Relaxed crystal structures

IrSbO3 (R-3), relaxed in r2SCAN+rVV10:
{"group": "R-3", "cell": {"a": 5.216, "c": 19.102}, "sites": [["Ir", "6c", 0, 0, 0.3331], ["Sb", "6c", 0, 0, 0.1053], ["O", "18f", 0.3471, -0.0013, 0.0593]]}

IrSbS3 (Pnma), relaxed in r2SCAN+rVV10:
{"group": "Pnma", "cell": {"a": 8.655, "b": 3.675, "c": 12.374}, "sites": [["Ir", "4c", 0.1678, 0.25, 0.0486], ["Sb", "4c", 0.0001, 0.25, 0.6743], ["S", "4c", 0.1719, 0.25, 0.4964], ["S", "4c", 0.3038, 0.25, 0.2116], ["S", "4c", 0.4933, 0.25, 0.6005]]}

IrSbPS4Cl3 (P-1), relaxed in r2SCAN+rVV10:
{"group": "P-1", "cell": {"a": 6.65, "b": 6.641, "c": 12.707, "alpha": 87.93, "beta": 91.93, "gamma": 65.72}, "sites": [["Ir", "2i", 0.7468, 0.2533, 0.0004], ["P", "2i", 0.2889, 0.2743, 0.0637], ["S", "2i", 0.1183, 0.5683, 0.1282], ["S", "2i", 0.5968, 0.0899, 0.1293], ["S", "2i", 0.3835, 0.3993, 0.9237], ["S", "2i", 0.1054, 0.0852, 0.0869], ["Sb", "2i", 0.2525, 0.16, 0.3705], ["Cl", "2i", 0.8655, 0.3285, 0.3335], ["Cl", "2i", 0.3029, 0.7935, 0.34], ["Cl", "2i", 0.2227, 0.1305, 0.5557]]}

IrSbPS4Br3 (P-1), relaxed in r2SCAN+rVV10:
{"group": "P-1", "cell": {"a": 6.648, "b": 6.617, "c": 13.718, "alpha": 86.24, "beta": 91.56, "gamma": 66.4}, "sites": [["Ir", "2i", 0.7462, 0.2533, 0.0009], ["P", "2i", 0.2899, 0.2704, 0.0617], ["S", "2i", 0.1218, 0.5618, 0.1198], ["S", "2i", 0.5966, 0.0833, 0.1221], ["S", "2i", 0.3824, 0.4017, 0.9307], ["S", "2i", 0.1055, 0.0796, 0.0806], ["Sb", "2i", 0.2717, 0.1549, 0.3619], ["Br", "2i", 0.8658, 0.3459, 0.3123], ["Br", "2i", 0.3124, 0.7695, 0.3283], ["Br", "2i", 0.2058, 0.1376, 0.5428]]}

PtSnSbS4Cl3 (P-1), relaxed in r2SCAN+rVV10:
{"group": "P-1", "cell": {"a": 7.221, "b": 7.206, "c": 12.943, "alpha": 115.14, "beta": 90.38, "gamma": 120.12}, "sites": [["Pt", "2i", 0.2495, -0.0011, 0.0001], ["Sn", "2i", 0.2501, 0.4995, -0.0006], ["S", "2i", 0.4701, 0.437, 0.1241], ["S", "2i", 0.9753, 0.443, 0.1243], ["S", "2i", 0.4877, 0.9706, 0.1144], ["S", "2i", 0.9856, 0.9725, 0.1156], ["Sb", "2i", 0.328, 0.6571, 0.4913], ["Cl", "2i", 0.1368, 0.4823, 0.6106], ["Cl", "2i", 0.6843, 0.8254, 0.6169], ["Cl", "2i", 0.3546, 1.0367, 0.6173]]}

PtZrSbS4Br3 (P-1), relaxed in r2SCAN+rVV10:
{"group": "P-1", "cell": {"a": 7.207, "b": 7.011, "c": 14.021, "alpha": 114.05, "beta": 89.35, "gamma": 120.97}, "sites": [["Pt", "2i", 0.2352, 0.97, -0.0031], ["Zr", "2i", 0.2411, 0.4949, 0.9994], ["S", "2i", 0.457, 0.4153, 0.1082], ["S", "2i", 0.9932, 0.4907, 0.127], ["S", "2i", 0.4973, 0.9798, 0.1099], ["S", "2i", 0.9797, 0.9856, 0.1122], ["Sb", "2i", 0.3388, 0.6802, 0.5156], ["Br", "2i", 0.0952, 0.4687, 0.6246], ["Br", "2i", 0.709, 0.8311, 0.6367], ["Br", "2i", 0.3804, 0.1043, 0.6357]]}

PtSbSiS4Br3 (P-1), relaxed in r2SCAN+rVV10:
{"group": "P-1", "cell": {"a": 6.824, "b": 6.823, "c": 14.064, "alpha": 111.71, "beta": 90.32, "gamma": 120.04}, "sites": [["Pt", "2i", 0.2499, -0.0007, 0], ["Si", "2i", 0.2502, 0.5005, 0.0003], ["S", "2i", 0.4731, 0.441, 0.1021], ["S", "2i", 0.9746, 0.4448, 0.1024], ["S", "2i", 0.464, 0.9244, 0.1], ["S", "2i", 0.9616, 0.9238, 0.0994], ["Sb", "2i", 0.3449, 0.69, 0.5235], ["Br", "2i", 0.0922, 0.4821, 0.6372], ["Br", "2i", 0.7306, 0.8218, 0.6374], ["Br", "2i", 0.3883, 0.1174, 0.6353]]}

PtGeSbS4Cl3 (P-1), relaxed in r2SCAN+rVV10:
{"group": "P-1", "cell": {"a": 6.982, "b": 6.958, "c": 13.037, "alpha": 113.68, "beta": 90.37, "gamma": 120.19}, "sites": [["Pt", "2i", 0.2497, -0.0008, 0], ["Ge", "2i", 0.2501, 0.5001, -0.0001], ["S", "2i", 0.4739, 0.4434, 0.1162], ["S", "2i", 0.9777, 0.4479, 0.1164], ["S", "2i", 0.4756, 0.9471, 0.1104], ["S", "2i", 0.9737, 0.948, 0.1109], ["Sb", "2i", 0.331, 0.663, 0.4972], ["Cl", "2i", 0.1353, 0.4794, 0.6177], ["Cl", "2i", 0.6981, 0.8342, 0.6196], ["Cl", "2i", 0.3483, 0.0444, 0.6191]]}

YSb4I15 (P-1), relaxed in r2SCAN+D3:
{"group": "P-1", "cell": {"a": 12.948, "b": 13.365, "c": 11.083, "alpha": 72.33, "beta": 67.07, "gamma": 80.71}, "sites": [["Y", "2i", 0.7339, 0.1993, 0.2001], ["Sb", "2i", 0.1335, 0.3999, 0.4021], ["Sb", "2i", 0.5343, 0.5983, 0.6002], ["Sb", "2i", 0.9309, 0.7986, 0.7995], ["Sb", "2i", 0.333, 1.0011, 0.0022], ["I", "2i", 0.8349, 0.1621, 0.415], ["I", "2i", 0.2325, 0.3655, 0.6172], ["I", "2i", 0.6327, 0.5606, 0.8169], ["I", "2i", 0.0326, 0.7608, 0.0142], ["I", "2i", 0.4327, 0.9625, 0.2178], ["I", "2i", 0.5038, 0.1667, 0.4198], ["I", "2i", 0.9039, 0.3644, 0.6209], ["I", "2i", 0.3038, 0.5669, 0.8206], ["I", "2i", 0.7003, 0.7649, 0.0175], ["I", "2i", 0.1034, 0.9663, 0.2201], ["I", "2i", 0.7629, 0.9672, 0.2187], ["I", "2i", 0.1644, 0.1674, 0.4225], ["I", "2i", 0.5629, 0.3664, 0.6209], ["I", "2i", 0.9613, 0.5664, 0.8213], ["I", "2i", 0.3593, 0.768, 0.0219]]}

TlBi4Sb3I22 (P-1), relaxed in r2SCAN:
{"group": "P-1", "cell": {"a": 7.714, "b": 24.762, "c": 8.475, "alpha": 61.11, "beta": 91.02, "gamma": 80.56}, "sites": [["Sb", "1a", 0, 0, 0], ["Tl", "1f", 0.5, 0, 0.5], ["Bi", "2i", 0.9145, 0.1864, -0.0235], ["Sb", "2i", 0.3732, 0.2776, -0.0151], ["Bi", "2i", 0.2738, 0.4552, -0.0017], ["I", "2i", 0.3465, 0.9487, 0.2328], ["I", "2i", 0.8469, 0.052, 0.2423], ["I", "2i", 0.2591, 0.1527, 0.2349], ["I", "2i", 0.7128, 0.2327, 0.2246], ["I", "2i", 0.194, 0.3225, 0.23], ["I", "2i", 0.6253, 0.4148, 0.2442], ["I", "2i", 0.0813, 0.4973, 0.2497], ["I", "2i", 0.5515, 0.5925, 0.2517], ["I", "2i", 0.9787, 0.6865, 0.2623], ["I", "2i", 0.4436, 0.768, 0.2572], ["I", "2i", 0.8973, 0.8706, 0.2379]]}

BiSc4IrSb4I30 (P1), relaxed in r2SCAN+D3:
{"group": "P1", "cell": {"a": 12.705, "b": 13.175, "c": 10.888, "alpha": 73.02, "beta": 67.1, "gamma": 80.74}, "sites": [["Ir", "1a", 0.7331, 0.1991, 0.2002], ["Sb", "1a", 0.1332, 0.3984, 0.3965], ["Sb", "1a", 0.5377, 0.5948, 0.5969], ["Sb", "1a", 0.9312, 0.8027, 0.801], ["Sb", "1a", 0.3326, 1.003, 0.0022], ["Bi", "1a", 0.2695, 0.7991, 0.798], ["Sc", "1a", 0.0563, 0.1997, 0.2003], ["Sc", "1a", 0.4724, 0.3923, 0.3948], ["Sc", "1a", 0.667, 0.0062, 0.0047], ["Sc", "1a", 0.868, 0.5989, 0.6018], ["I", "1a", 0.8252, 0.166, 0.3948], ["I", "1a", 0.5238, 0.1697, 0.3991], ["I", "1a", 0.7605, 0.9895, 0.2135], ["I", "1a", 0.6457, 0.2279, 0.0021], ["I", "1a", 0.9442, 0.2319, 0.0059], ["I", "1a", 0.699, 0.4088, 0.1862], ["I", "1a", 0.248, 0.3548, 0.6048], ["I", "1a", 0.6423, 0.5608, 0.8116], ["I", "1a", 0.0288, 0.7649, 0.0241], ["I", "1a", 0.44, 0.9697, 0.2137], ["I", "1a", 0.9011, 0.3728, 0.6227], ["I", "1a", 0.3024, 0.5581, 0.818], ["I", "1a", 0.6998, 0.7801, 0.0296], ["I", "1a", 0.096, 0.9739, 0.2187], ["I", "1a", 0.1467, 0.1644, 0.4156], ["I", "1a", 0.5627, 0.3619, 0.6118], ["I", "1a", 0.9569, 0.5674, 0.818], ["I", "1a", 0.3689, 0.7663, 0.0251], ["I", "1a", 0.1659, 0.837, 0.575], ["I", "1a", 0.7763, 0.6331, 0.3872], ["I", "1a", 0.3736, 0.4297, 0.1859], ["I", "1a", 0.5716, 0.0462, 0.7937], ["I", "1a", 0.5067, 0.8336, 0.5709], ["I", "1a", 0.0927, 0.6319, 0.3902], ["I", "1a", 0.2789, 0.2369, 0.986], ["I", "1a", 0.8886, 0.0375, 0.7851], ["I", "1a", 0.2409, 0.0393, 0.7713], ["I", "1a", 0.8344, 0.8245, 0.581], ["I", "1a", 0.4489, 0.618, 0.3685], ["I", "1a", 0.0322, 0.4256, 0.1794]]}

BiSc4IrSb4I30 (P1), relaxed in r2SCAN+rVV10:
{"group": "P1", "cell": {"a": 12.688, "b": 13.152, "c": 10.866, "alpha": 72.96, "beta": 67.07, "gamma": 80.73}, "sites": [["Ir", "1a", 0.7331, 0.1992, 0.2002], ["Sb", "1a", 0.1332, 0.3985, 0.3964], ["Sb", "1a", 0.5375, 0.595, 0.5974], ["Sb", "1a", 0.9316, 0.8026, 0.8008], ["Sb", "1a", 0.3326, 0.0027, 0.0021], ["Bi", "1a", 0.2694, 0.7992, 0.7981], ["Sc", "1a", 0.0564, 0.1996, 0.2002], ["Sc", "1a", 0.4723, 0.3924, 0.3951], ["Sc", "1a", 0.6672, 0.006, 0.0046], ["Sc", "1a", 0.868, 0.5989, 0.6018], ["I", "1a", 0.8249, 0.1659, 0.3956], ["I", "1a", 0.5233, 0.1693, 0.3996], ["I", "1a", 0.7609, 0.989, 0.2138], ["I", "1a", 0.6455, 0.2284, 0.0016], ["I", "1a", 0.9445, 0.2319, 0.005], ["I", "1a", 0.6994, 0.4094, 0.1859], ["I", "1a", 0.2473, 0.3553, 0.6059], ["I", "1a", 0.642, 0.561, 0.8128], ["I", "1a", 0.0284, 0.7649, 0.0251], ["I", "1a", 0.4397, 0.9695, 0.2145], ["I", "1a", 0.9004, 0.3723, 0.6229], ["I", "1a", 0.3017, 0.5576, 0.8188], ["I", "1a", 0.6996, 0.7793, 0.0296], ["I", "1a", 0.0955, 0.9733, 0.219], ["I", "1a", 0.1476, 0.1639, 0.4157], ["I", "1a", 0.563, 0.3614, 0.6126], ["I", "1a", 0.9576, 0.5667, 0.8182], ["I", "1a", 0.3692, 0.7655, 0.0256], ["I", "1a", 0.1666, 0.8368, 0.5738], ["I", "1a", 0.7764, 0.6333, 0.3864], ["I", "1a", 0.374, 0.4298, 0.1851], ["I", "1a", 0.572, 0.0456, 0.7926], ["I", "1a", 0.5072, 0.8344, 0.5708], ["I", "1a", 0.0931, 0.6326, 0.3896], ["I", "1a", 0.2797, 0.2373, 0.9857], ["I", "1a", 0.8892, 0.038, 0.7845], ["I", "1a", 0.2404, 0.04, 0.7708], ["I", "1a", 0.8342, 0.8252, 0.5805], ["I", "1a", 0.4482, 0.6187, 0.3687], ["I", "1a", 0.0318, 0.4261, 0.179]]}
